Relaxed crystal structures

Bi2WTe5 (R-3m), relaxed in r2SCAN+rVV10:
{"group": "R-3m", "cell": {"a": 4.219, "c": 49.729}, "sites": [["Bi", "6c", 0, 0, 0.1239], ["W", "3a", 0, 0, 0], ["Te", "3b", 0, 0, 0.5], ["Te", "6c", 0, 0, 0.2455], ["Te", "6c", 0, 0, 0.362]]}

Bi2WTe5 (P-1), relaxed in r2SCAN+rVV10:
{"group": "P-1", "cell": {"a": 7.289, "b": 7.365, "c": 22.241, "alpha": 90.52, "beta": 85.28, "gamma": 119.66}, "sites": [["W", "2i", 0.2121, 0.1756, 0.0052], ["W", "2i", 0.7117, 0.1772, 0.0045], ["Te", "2i", 0.8865, 0.0722, 0.0916], ["Te", "2i", 0.3894, 0.072, 0.092], ["Te", "2i", 0.8931, 0.5693, 0.064], ["Te", "2i", 0.3933, 0.5675, 0.0638], ["Bi", "2i", 0.334, 0.668, 0.4999], ["Te", "2i", 0.2936, -0.0107, 0.5828], ["Te", "2i", 0.9768, 0.3122, 0.5832], ["Te", "2i", 0.6539, 0.6669, 0.5832], ["Bi", "2i", 0.6047, -0.0224, 0.6783], ["Bi", "2i", 0.948, 0.6348, 0.6786], ["Bi", "2i", 0.291, 0.3196, 0.6786], ["Te", "2i", 0.9234, -0.032, 0.7556], ["Te", "2i", 0.2579, 0.6343, 0.7604], ["Te", "2i", 0.5902, 0.2993, 0.7606]]}

Bi2WTe5 (P-1), relaxed in r2SCAN+rVV10:
{"group": "P-1", "cell": {"a": 9.123, "b": 12.169, "c": 23.871, "alpha": 79.98, "beta": 91.89, "gamma": 103.01}, "sites": [["W", "2i", 0.1568, 0.0212, 0.0041], ["W", "2i", 0.3573, 0.8217, 0.0028], ["W", "2i", 0.5564, 0.6206, 0.0027], ["W", "2i", 0.7576, 0.4217, 0.004], ["W", "2i", 0.9555, 0.2202, 0.0034], ["Te", "2i", 0.9908, 0.0519, 0.0888], ["Te", "2i", 0.1954, 0.8535, 0.0886], ["Te", "2i", 0.3921, 0.6532, 0.0873], ["Te", "2i", 0.5939, 0.4542, 0.0886], ["Te", "2i", 0.7933, 0.2532, 0.0887], ["Te", "2i", 0.786, 0.7554, 0.0622], ["Te", "2i", 0.9902, 0.5576, 0.0635], ["Te", "2i", 0.1859, 0.355, 0.0631], ["Te", "2i", 0.3896, 0.1566, 0.0646], ["Te", "2i", 0.5889, 0.9554, 0.063], ["Te", "2i", 0.2496, 0.0001, 0.4996], ["Bi", "2i", 0.0565, 0.2008, 0.4994], ["Bi", "2i", 0.5558, 0.2007, 0.4993], ["Te", "2i", 0.356, 0.375, 0.4867], ["Te", "2i", 0.8556, 0.3749, 0.4868], ["Te", "2i", 0.4556, 0.805, 0.6461], ["Te", "2i", 0.9542, 0.8051, 0.6455], ["Bi", "2i", 0.2604, 0.006, 0.6373], ["Bi", "2i", 0.7606, 0.0066, 0.6375], ["Bi", "2i", 0.1509, 0.6037, 0.6475], ["Bi", "2i", 0.6504, 0.603, 0.6479], ["Te", "2i", 0.0603, 0.1831, 0.6259], ["Te", "2i", 0.5595, 0.1834, 0.6256], ["Te", "2i", 0.3501, 0.4303, 0.6505], ["Te", "2i", 0.8512, 0.4303, 0.6494], ["Te", "2i", 0.1496, 0.5873, 0.7776], ["Te", "2i", 0.6551, 0.5876, 0.7778], ["Bi", "2i", 0.4632, 0.7849, 0.7712], ["Bi", "2i", 0.9594, 0.7755, 0.7709], ["Bi", "2i", 0.3481, 0.3676, 0.7755], ["Bi", "2i", 0.8516, 0.3742, 0.7743], ["Te", "2i", 0.2599, -0.0357, 0.7647], ["Te", "2i", 0.7583, -0.0356, 0.7655], ["Te", "2i", 0.0497, 0.2068, 0.7751], ["Te", "2i", 0.5495, 0.207, 0.7749]]}

Bi2WTe5 (P-1), relaxed in r2SCAN+rVV10:
{"group": "P-1", "cell": {"a": 7.307, "b": 7.38, "c": 43.544, "alpha": 88.67, "beta": 91.47, "gamma": 119.68}, "sites": [["W", "2i", -0.0009, -0.0264, 0.0816], ["W", "2i", 0.5001, -0.0248, 0.0812], ["W", "2i", 0.571, 0.6209, 0.0764], ["W", "2i", 0.0731, 0.621, 0.0764], ["Te", "2i", 0.7057, 0.8766, 0.1256], ["Te", "2i", 0.209, 0.8765, 0.1256], ["Te", "2i", 0.8646, 0.7194, 0.0324], ["Te", "2i", 0.3647, 0.7195, 0.0321], ["Te", "2i", 0.7034, 0.3727, 0.1115], ["Te", "2i", 0.2022, 0.3706, 0.1115], ["Te", "2i", 0.8693, 0.2231, 0.0471], ["Te", "2i", 0.368, 0.223, 0.0471], ["Bi", "2i", 0.3087, 0.5141, 0.3329], ["Bi", "2i", 0.6413, 0.1784, 0.333], ["Te", "2i", 0.3024, 0.8429, 0.3752], ["Te", "2i", 0.9821, 0.1663, 0.3751], ["Te", "2i", 0.6584, 0.5193, 0.3752], ["Bi", "2i", 0.6482, 0.8387, 0.4235], ["Bi", "2i", 0.9885, 0.4987, 0.4237], ["Bi", "2i", 0.3292, 0.1794, 0.4237], ["Te", "2i", -0.0059, 0.8356, 0.4639], ["Te", "2i", 0.3282, 0.5027, 0.4648], ["Te", "2i", 0.6615, 0.1683, 0.4648], ["Te", "2i", 0.6506, 0.8501, 0.2909], ["Te", "2i", 0.9675, 0.5273, 0.2907], ["Te", "2i", 0.2905, 0.1728, 0.2906], ["Bi", "2i", 0.3044, 0.8537, 0.2424], ["Bi", "2i", 0.9609, 0.1965, 0.2423], ["Bi", "2i", 0.6178, 0.5115, 0.2422], ["Te", "2i", 0.9574, 0.8571, 0.2032], ["Te", "2i", 0.6207, 0.1899, 0.2007], ["Te", "2i", 0.2883, 0.5251, 0.2006]]}

Bi2WTe5 (P-1), relaxed in r2SCAN+rVV10:
{"group": "P-1", "cell": {"a": 9.102, "b": 11.939, "c": 25.694, "alpha": 95.19, "beta": 84.74, "gamma": 104.24}, "sites": [["W", "2i", 0.156, 0.0219, 0.0044], ["W", "2i", 0.3575, 0.8223, 0.0033], ["W", "2i", 0.5581, 0.6225, 0.0021], ["W", "2i", 0.7562, 0.4226, 0.0035], ["W", "2i", 0.9554, 0.223, 0.0037], ["Te", "2i", 0.9756, 0.0945, 0.0823], ["Te", "2i", 0.1784, 0.8932, 0.0827], ["Te", "2i", 0.3825, 0.6951, 0.0815], ["Te", "2i", 0.5815, 0.4985, 0.0821], ["Te", "2i", 0.7755, 0.2945, 0.0824], ["Te", "2i", 0.7783, 0.7871, 0.0578], ["Te", "2i", 0.9783, 0.5868, 0.0591], ["Te", "2i", 0.1768, 0.3873, 0.0599], ["Te", "2i", 0.3774, 0.1865, 0.0602], ["Te", "2i", 0.5784, 0.986, 0.0582], ["Te", "2i", 0.2497, 0.0002, 0.5], ["Te", "2i", 0.1007, 0.3396, 0.4983], ["Te", "2i", 0.6027, 0.3388, 0.498], ["Bi", "2i", 0.3034, 0.2575, 0.5678], ["Bi", "2i", 0.8033, 0.2569, 0.5677], ["Bi", "2i", 0.448, 0.8859, 0.5697], ["Bi", "2i", 0.9478, 0.8849, 0.5701], ["Te", "2i", 0.3523, 0.4724, 0.6379], ["Te", "2i", 0.8493, 0.4712, 0.6381], ["Te", "2i", 0.0027, 0.1365, 0.6397], ["Te", "2i", 0.4991, 0.1382, 0.6398], ["Te", "2i", 0.1566, 0.7992, 0.6378], ["Te", "2i", 0.6539, 0.795, 0.6365], ["Bi", "2i", 0.3551, 0.7104, 0.7221], ["Bi", "2i", 0.8567, 0.7084, 0.7199], ["Bi", "2i", 0.0399, 0.3741, 0.7111], ["Bi", "2i", 0.5364, 0.375, 0.7123], ["Bi", "2i", 0.2014, 0.0452, 0.718], ["Bi", "2i", 0.6988, 0.0412, 0.7156], ["Te", "2i", 0.4045, 0.9389, 0.7835], ["Te", "2i", 0.9, 0.9377, 0.7806], ["Te", "2i", 0.0594, 0.6057, 0.7818], ["Te", "2i", 0.5656, 0.6098, 0.7817], ["Te", "2i", 0.2476, 0.273, 0.782], ["Te", "2i", 0.7526, 0.2688, 0.7784]]}

Bi2WTe5 (C2), relaxed in r2SCAN+rVV10:
{"group": "C2", "cell": {"a": 7.334, "b": 12.7, "c": 22.824, "beta": 101.57}, "sites": [["W", "2a", 0, 0, 0], ["W", "2a", 0, 0.5001, 0], ["W", "4c", 0.2508, 0.2495, -0.0001], ["Te", "4c", 0.048, 0.1667, 0.0783], ["Te", "4c", 0.0492, 0.6662, 0.0789], ["Te", "4c", 0.2993, 0.4157, 0.078], ["Te", "4c", 0.7992, 0.417, 0.0782], ["Bi", "2b", 0, 0.3188, 0.5], ["Bi", "2b", 0, 0.6529, 0.5], ["Te", "4c", 0.3751, -0.0149, 0.5826], ["Te", "4c", 0.8894, 0.1466, 0.5827], ["Te", "4c", 0.8917, 0.8265, 0.582], ["Bi", "4c", 0.7706, -0.0143, 0.6778], ["Bi", "4c", 0.2806, 0.1564, 0.6759], ["Bi", "4c", 0.2811, 0.8154, 0.6775], ["Te", "4c", 0.1621, -0.012, 0.755], ["Te", "4c", 0.1622, 0.3169, 0.7576], ["Te", "4c", 0.1573, 0.6526, 0.7577]]}

Bi2WTe5 (P1), relaxed in r2SCAN+rVV10:
{"group": "P1", "cell": {"a": 7.377, "b": 7.377, "c": 43.853, "alpha": 90.04, "beta": 93.27, "gamma": 120.64}, "sites": [["W", "1a", 0, 0.974, 0.0814], ["W", "1a", 0.4304, 1.0495, 0.0865], ["W", "1a", 0.5022, 0.4762, 0.0814], ["W", "1a", -0.0693, 0.5489, 0.0862], ["W", "1a", -0.1961, 0.0663, 0.9293], ["W", "1a", 0.3746, -0.0091, 0.9242], ["W", "1a", 0.3031, 0.5656, 0.9293], ["W", "1a", 0.8742, 0.4921, 0.9245], ["Te", "1a", 0.6438, 0.8572, 0.1166], ["Te", "1a", 0.1526, 0.8559, 0.1303], ["Te", "1a", 0.7784, 0.6669, 0.0374], ["Te", "1a", 0.2882, 0.6687, 0.0522], ["Te", "1a", 0.6545, 0.358, 0.1303], ["Te", "1a", 0.1444, 0.3561, 0.1161], ["Te", "1a", 0.787, 0.1675, 0.0522], ["Te", "1a", 0.2783, 0.1671, 0.0376], ["Te", "1a", 0.161, 0.1842, 0.8948], ["Te", "1a", 0.6527, 0.1854, 0.8803], ["Te", "1a", 0.0266, 0.3738, 0.9734], ["Te", "1a", 0.5169, 0.3723, 0.9584], ["Te", "1a", 0.1495, 0.6825, 0.8803], ["Te", "1a", 0.6602, 0.6846, 0.8943], ["Te", "1a", 0.0175, 0.873, 0.9584], ["Te", "1a", 0.5264, 0.8738, 0.9732], ["Te", "1a", 0.818, 0.7508, 0.2059], ["Te", "1a", 0.4864, 0.0802, 0.2069], ["Te", "1a", 0.1503, 0.416, 0.2056], ["Bi", "1a", 0.1668, 0.755, 0.2467], ["Bi", "1a", 0.8385, 0.0921, 0.2471], ["Bi", "1a", 0.5024, 0.4259, 0.2464], ["Te", "1a", 0.5222, 0.7669, 0.295], ["Te", "1a", 0.8538, 0.4326, 0.2951], ["Te", "1a", 0.1905, 0.1004, 0.2952], ["Bi", "1a", 0.8759, 0.7765, 0.3429], ["Bi", "1a", 0.2088, 0.4426, 0.3428], ["Bi", "1a", 0.5422, 0.1093, 0.3431], ["Te", "1a", 0.2258, 0.7839, 0.3838], ["Te", "1a", 0.8935, 0.1179, 0.3838], ["Te", "1a", 0.5594, 0.4512, 0.3837], ["Te", "1a", 0.5888, 0.798, 0.4544], ["Te", "1a", 0.922, 0.4646, 0.4544], ["Te", "1a", 0.2554, 0.1313, 0.4544], ["Bi", "1a", 0.9394, 0.805, 0.495], ["Bi", "1a", 0.274, 0.4743, 0.495], ["Bi", "1a", 0.6047, 0.1396, 0.495], ["Te", "1a", -0.0403, 0.1493, 0.5434], ["Te", "1a", 0.6263, 0.4824, 0.5435], ["Te", "1a", 0.2929, 0.8158, 0.5435], ["Bi", "1a", 0.3085, 0.1585, 0.5913], ["Bi", "1a", -0.0204, 0.4876, 0.5914], ["Bi", "1a", 0.6505, 0.8294, 0.5912], ["Te", "1a", 0.658, 0.1666, 0.6323], ["Te", "1a", -0.0032, 0.8281, 0.6323], ["Te", "1a", 0.3364, 0.5062, 0.6323], ["Bi", "1a", 0.0211, 0.1794, 0.6866], ["Te", "1a", 0.3837, 0.1862, 0.7162], ["Te", "1a", 0.0386, 0.5381, 0.7159], ["Te", "1a", 0.6832, 0.8351, 0.7163], ["Bi", "1a", 0.7308, 0.1968, 0.7645], ["Bi", "1a", 0.0522, 0.8693, 0.7645], ["Bi", "1a", 0.3786, 0.5182, 0.7645], ["Te", "1a", 0.0715, 0.2033, 0.8067], ["Te", "1a", 0.4064, 0.8705, 0.8037], ["Te", "1a", 0.7374, 0.5368, 0.8047]]}

Bi2WTe5 (P3), relaxed in r2SCAN+rVV10:
{"group": "P3", "cell": {"a": 7.716, "c": 45.125}, "sites": [["W", "3d", 0.4687, 0.5401, 0.05], ["Bi", "1a", 0, 0, 0.0572], ["Te", "1b", "1/3", "2/3", 0.0946], ["Te", "3d", 0.8129, 0.1847, 0.0869], ["Te", "3d", 0.1643, 0.8198, 0.0108], ["Te", "1c", "2/3", "1/3", 0.0209], ["W", "3d", 0.7963, 0.2036, 0.2014], ["Bi", "1b", "1/3", "2/3", 0.206], ["Te", "1c", "2/3", "1/3", 0.2462], ["Te", "3d", 0.1497, 0.8503, 0.2377], ["Te", "3d", 0.5092, 0.4909, 0.1613], ["Te", "1a", 0, 0, 0.1742], ["W", "3d", 0.1285, 0.8702, 0.3519], ["Bi", "1c", "2/3", "1/3", 0.354], ["Te", "1a", 0, 0, 0.3972], ["Te", "3d", 0.4875, 0.517, 0.387], ["Te", "3d", 0.8454, 0.1563, 0.3111], ["Te", "1b", "1/3", "2/3", 0.3255], ["Te", "3d", 0.6689, -0.0004, 0.4658], ["Bi", "1a", 0, 0, 0.5032], ["Bi", "1b", "1/3", "2/3", 0.5028], ["Bi", "1c", "2/3", "1/3", 0.5027], ["Te", "3d", 0.3355, 0.0004, 0.5482], ["Bi", "3d", 0.6669, 0, 0.592], ["Te", "1a", 0, 0, 0.6298], ["Te", "1b", "1/3", "2/3", 0.6296], ["Te", "1c", "2/3", "1/3", 0.6296], ["Te", "3d", 0.3337, 0, 0.6923], ["Bi", "3d", 0.6688, -0.0004, 0.7283], ["Te", "1a", 0, 0, 0.775], ["Te", "1b", "1/3", "2/3", 0.7751], ["Te", "1c", "2/3", "1/3", 0.7747], ["Bi", "3d", 0.337, 0.0014, 0.8157], ["Te", "3d", 0.672, -0.0053, 0.8557], ["Bi", "1a", 0, 0, 0.9075], ["Bi", "1b", "1/3", "2/3", 0.9033], ["Bi", "1c", "2/3", "1/3", 0.8997], ["Te", "3d", 0.3579, 0.0123, 0.9388]]}

Bi2WTe5 (P21/m), relaxed in r2SCAN+rVV10:
{"group": "P2_1/m", "cell": {"a": 6.218, "b": 3.983, "c": 21.107, "beta": 95.4}, "sites": [["W", "2e", 0.1747, 0.25, 0.0062], ["Te", "2e", 0.1241, 0.75, 0.095], ["Te", "2e", 0.6105, 0.25, 0.0614], ["Te", "2e", 0.2673, 0.25, 0.5551], ["Bi", "2e", 0.7703, 0.25, 0.5642], ["Bi", "2e", 0.3143, 0.75, 0.695], ["Te", "2e", 0.3351, 0.25, 0.7936], ["Te", "2e", -0.1934, 0.75, 0.6734]]}
